Relaxed structures from a DFT study of P on Ge's site next to interstitial F in SiGe (F-43m); an ordered alloy

They can include metastable forms, forms that only their symmetry keeps from distorting, and reference structures, such as a clean host or a free molecule. Many lattices were held, and may come from another functional. Learned potentials proposed many of the starting structures, and made any amorphous part.

A supercell with the defect (1 F, 107 Ge, 1 P and 108 Si atoms), relaxed in r2SCAN:
217
Lattice="-0.0001 0 -16.6403 16.6402 0 0.0001 0 -16.6402 0" pbc="T T T"
Ge 16.625 -16.625 -16.629
Ge 5.546 -11.094 -16.636
Ge 8.307 -8.307 -16.638
Ge 0.001 -5.549 -16.639
Ge 11.094 -5.546 -16.636
Ge 11.07 -11.07 -16.527
Si 1.391 -15.255 -15.252
Si 6.936 -15.252 -15.256
Si 12.544 -15.202 -15.306
Si 4.16 -12.48 -15.252
Si 15.201 -12.545 -15.306
Si 6.929 -9.701 -15.252
Si 4.154 -6.937 -15.254
Si 9.7 -6.93 -15.252
Si 15.251 -6.936 -15.256
Si 1.385 -4.16 -15.254
Si 6.936 -4.154 -15.254
Si 12.48 -4.161 -15.252
Si 4.159 -1.386 -15.254
Si 15.255 -1.392 -15.252
Si 9.686 -12.488 -15.218
Si 1.375 -9.725 -15.247
Si 12.488 -9.686 -15.218
Si 9.724 -1.375 -15.247
Ge 13.879 -16.625 -13.883
Ge 5.548 -13.869 -13.866
Ge 11.117 -13.864 -13.879
Ge 16.625 -13.879 -13.883
Ge 2.775 -11.097 -13.864
Ge 8.305 -11.09 -13.852
Ge 13.864 -11.117 -13.879
Ge -0.001 -8.324 -13.868
Ge 5.543 -8.321 -13.865
Ge 11.09 -8.305 -13.852
Ge 2.772 -5.548 -13.867
Ge 8.32 -5.543 -13.864
Ge 13.869 -5.549 -13.866
Ge 0.002 -2.776 -13.865
Ge 5.547 -2.773 -13.867
Ge 11.096 -2.775 -13.864
Ge 2.776 -0.003 -13.864
Ge 8.324 0.001 -13.869
Si 4.159 -15.254 -12.482
Si 9.724 -15.261 -12.492
Si 15.255 -15.255 -12.476
Si 1.372 -12.478 -12.496
Si 6.925 -12.48 -12.474
Si 12.48 -12.48 -12.473
Si 4.158 -9.706 -12.479
Si 9.704 -9.705 -12.477
Si 15.26 -9.725 -12.492
Si 1.385 -6.935 -12.482
Si 6.932 -6.932 -12.481
Si 12.48 -6.926 -12.474
Si 4.16 -4.161 -12.481
Si 9.706 -4.158 -12.478
Si 15.253 -4.16 -12.481
Si 1.388 -1.388 -12.479
Si 6.934 -1.386 -12.482
Si 12.478 -1.372 -12.495
Ge 2.762 -13.868 -11.105
Ge 8.329 -13.868 -11.103
Ge 13.868 -13.869 -11.09
Ge 0.003 -11.097 -11.092
Ge 5.542 -11.094 -11.09
Ge 11.092 -11.092 -11.09
Ge 2.774 -8.319 -11.093
Ge 8.318 -8.318 -11.091
Ge 13.868 -8.33 -11.102
Ge 0 -5.548 -11.095
Ge 5.547 -5.548 -11.092
Ge 11.094 -5.543 -11.09
Ge 2.775 -2.776 -11.092
Ge 8.319 -2.775 -11.093
Ge 13.868 -2.763 -11.105
Ge 0.003 -0.003 -11.091
Ge 5.548 0 -11.095
Ge 11.096 -0.003 -11.092
Si 1.386 -15.254 -9.708
Si 6.936 -15.253 -9.713
Si 12.48 -15.256 -9.707
Si 4.149 -12.481 -9.717
Si 9.706 -12.481 -9.707
Si 15.255 -12.48 -9.707
Si 1.388 -9.706 -9.709
Si 6.931 -9.707 -9.707
Si 12.481 -9.706 -9.707
Si 4.161 -6.934 -9.706
Si 9.707 -6.932 -9.707
Si 15.253 -6.936 -9.713
Si 1.386 -4.161 -9.706
Si 6.933 -4.161 -9.706
Si 12.481 -4.15 -9.717
Si 4.161 -1.387 -9.706
Si 9.706 -1.389 -9.709
Si 15.253 -1.386 -9.708
Ge 0.001 -13.869 -8.319
Ge 5.539 -13.867 -8.328
Ge 11.094 -13.871 -8.321
Ge 2.777 -11.094 -8.325
Ge 8.317 -11.094 -8.321
Ge 13.871 -11.094 -8.321
Ge 0.003 -8.321 -8.324
Ge 5.549 -8.32 -8.318
Ge 11.094 -8.317 -8.321
Ge 2.775 -5.548 -8.32
Ge 8.32 -5.55 -8.318
Ge 13.867 -5.539 -8.328
Ge 0 -2.773 -8.32
Ge 5.547 -2.775 -8.32
Ge 11.094 -2.777 -8.324
Ge 2.772 0 -8.32
Ge 8.321 -0.003 -8.324
Ge 13.869 -0.001 -8.319
Si 4.154 -15.254 -6.931
Si 9.7 -15.255 -6.938
Si 15.251 -15.251 -6.931
Si 1.394 -12.48 -6.942
Si 6.923 -12.483 -6.944
Si 12.477 -12.478 -6.941
Si 4.16 -9.707 -6.936
Si 9.711 -9.711 -6.936
Si 15.255 -9.701 -6.938
Si 1.386 -6.932 -6.935
Si 6.937 -6.937 -6.93
Si 12.483 -6.923 -6.944
Si 4.161 -4.161 -6.934
Si 9.707 -4.16 -6.936
Si 15.253 -4.155 -6.931
Si 1.385 -1.386 -6.933
Si 6.932 -1.386 -6.935
Si 12.48 -1.394 -6.942
Ge 8.307 -13.869 -5.56
Ge 0.015 -11.09 -5.563
Ge 5.546 -11.094 -5.55
Ge 11.097 -11.097 -5.551
Ge 13.869 -8.307 -5.56
Ge 11.094 -5.546 -5.55
Ge 11.09 -0.015 -5.563
Ge 2.765 -13.868 -5.538
Ge 13.864 -13.864 -5.545
Ge 2.776 -8.318 -5.549
Ge 8.324 -8.324 -5.543
Ge 0.003 -5.543 -5.547
Ge 5.549 -5.55 -5.547
Ge 2.774 -2.775 -5.548
Ge 8.318 -2.776 -5.549
Ge 13.868 -2.765 -5.538
Ge 5.543 -0.003 -5.546
Ge 16.638 0.001 -5.543
Si 6.93 -15.255 -4.167
Si 12.488 -15.29 -4.181
Si 4.16 -12.481 -4.161
Si 9.698 -12.511 -4.169
Si 15.29 -12.488 -4.181
Si 1.39 -9.705 -4.163
Si 6.931 -9.711 -4.156
Si 12.511 -9.699 -4.169
Si 4.16 -6.932 -4.16
Si 9.711 -6.931 -4.156
Si 15.255 -6.93 -4.167
Si 1.388 -4.158 -4.161
Si 6.931 -4.16 -4.16
Si 12.481 -4.161 -4.161
Si 4.158 -1.389 -4.161
Si 9.704 -1.39 -4.163
Si 1.375 -15.261 -4.143
Si 15.26 -1.375 -4.143
Ge 13.864 -16.628 -2.75
Ge 11.07 -13.98 -2.797
Ge 5.546 -13.871 -2.773
Ge 16.628 -13.865 -2.75
Ge 2.777 -11.092 -2.775
Ge 8.316 -11.097 -2.77
Ge 13.98 -11.07 -2.797
Ge 0.015 -8.305 -2.777
Ge 5.546 -8.317 -2.773
Ge 11.097 -8.317 -2.77
Ge 2.777 -5.543 -2.773
Ge 8.317 -5.546 -2.773
Ge 13.871 -5.546 -2.773
Ge 0.003 -2.775 -2.771
Ge 5.543 -2.777 -2.773
Ge 11.092 -2.777 -2.775
Ge 2.775 -0.003 -2.771
Ge 8.305 -0.015 -2.777
F 11.246 -11.245 -2.621
Si 12.269 -12.269 -1.598
Si 4.16 -15.256 -1.387
Si 9.686 -15.29 -1.379
Si 1.394 -12.48 -1.387
Si 6.927 -12.478 -1.389
Si 4.16 -9.707 -1.386
Si 9.698 -9.699 -1.356
Si 15.29 -9.686 -1.379
Si 1.393 -6.926 -1.387
Si 6.923 -6.923 -1.384
Si 12.477 -6.927 -1.389
Si 9.706 -4.161 -1.386
Si 15.255 -4.161 -1.387
Si 4.149 -4.15 -1.386
Si 1.372 -1.372 -1.389
Si 6.926 -1.394 -1.387
Si 12.48 -1.394 -1.387
Si 15.201 -15.202 -1.323
Ge 11.117 -16.628 -0.003
Ge 2.777 -13.869 0.001
Ge 8.322 -13.864 -0.003
P 13.818 -13.818 -0.049
Ge 16.628 -11.117 -0.003
Ge 2.765 -8.33 0.001
Ge 13.864 -8.322 -0.003
Ge 5.539 -5.539 0
Ge 2.762 -2.763 0.001
Ge 8.329 -2.765 0.001
Ge 13.868 -2.777 0.001
Ge 5.548 -0.001 0.002
